Relaxed crystal structures

Mn5Ga (Cmmm), relaxed in r2SCAN:
{"group": "Cmmm", "cell": {"a": 4.354, "b": 9.251, "c": 4.361}, "sites": [["Mn", "2a", 0, 0, 0], ["Mn", "4i", 0, 0.3334, 0], ["Mn", "4j", 0, 0.1707, 0.5], ["Ga", "2c", 0.5, 0, 0.5]]}
